Relaxed structures from a DFT study of a free-standing (001) film of 6 cation layers cut from β (C2/m) Ga2O3; indexed on a 12.2 × 3.0 × 5.8 Å cell, at -2% biaxial strain, bare

They can include metastable forms, forms that only their symmetry keeps from distorting, and reference structures, such as a clean host or a free molecule. Many lattices were held, and may come from another functional. Learned potentials proposed many of the starting structures, and made any amorphous part.

A bulk crystal (Ga2O3), relaxed in r2SCAN+rVV10 with the lattice of the film's plane held:
{"group": "C2/m", "cell": {"a": 12.001, "b": 2.981, "c": 5.892, "beta": 103.62}, "sites": [["Ga", "4i", 0.0965, 0, 0.8028], ["Ga", "4i", 0.1583, 0.5, 0.3174], ["O", "4i", 0.0057, 0.5, 0.7504], ["O", "4i", 0.1711, 0, 0.1132], ["O", "4i", 0.1712, 0, 0.5592]]}

A film (12 Ga and 18 O atoms), relaxed in r2SCAN+rVV10:
30
Lattice="2.9812 0 0 1.4906 6.0007 0 0 0 30.4" pbc="T T F"
O 1.522 3.014 7.006
O 3.013 0.136 7.535
Ga 1.522 1.309 7.656
Ga 1.52 4.315 8.258
O 1.522 1.862 9.417
O 3.011 4.318 9.476
Ga 3.013 2.122 10.549
O 3.013 0.261 11.026
Ga 3.013 5.229 11.194
O 1.521 2.892 11.663
O 3.011 4.909 13.019
Ga 1.52 2.405 13.465
O 3.011 1.355 13.7
Ga 1.52 5.474 14.138
O 1.52 3.577 14.909
O 3.011 5.684 15.491
Ga 3.011 3.787 16.261
O 3.009 1.906 16.7
Ga 1.519 0.856 16.935
O 1.521 4.352 17.381
O 1.519 0.368 18.736
Ga 1.522 4.031 19.206
O 3.012 2.998 19.373
Ga 3.01 1.138 19.85
O 1.524 4.94 20.924
O 1.52 1.397 20.983
Ga 3.014 4.942 22.142
Ga 1.524 1.948 22.745
O 3.014 3.121 22.866
O 1.541 0.242 23.394
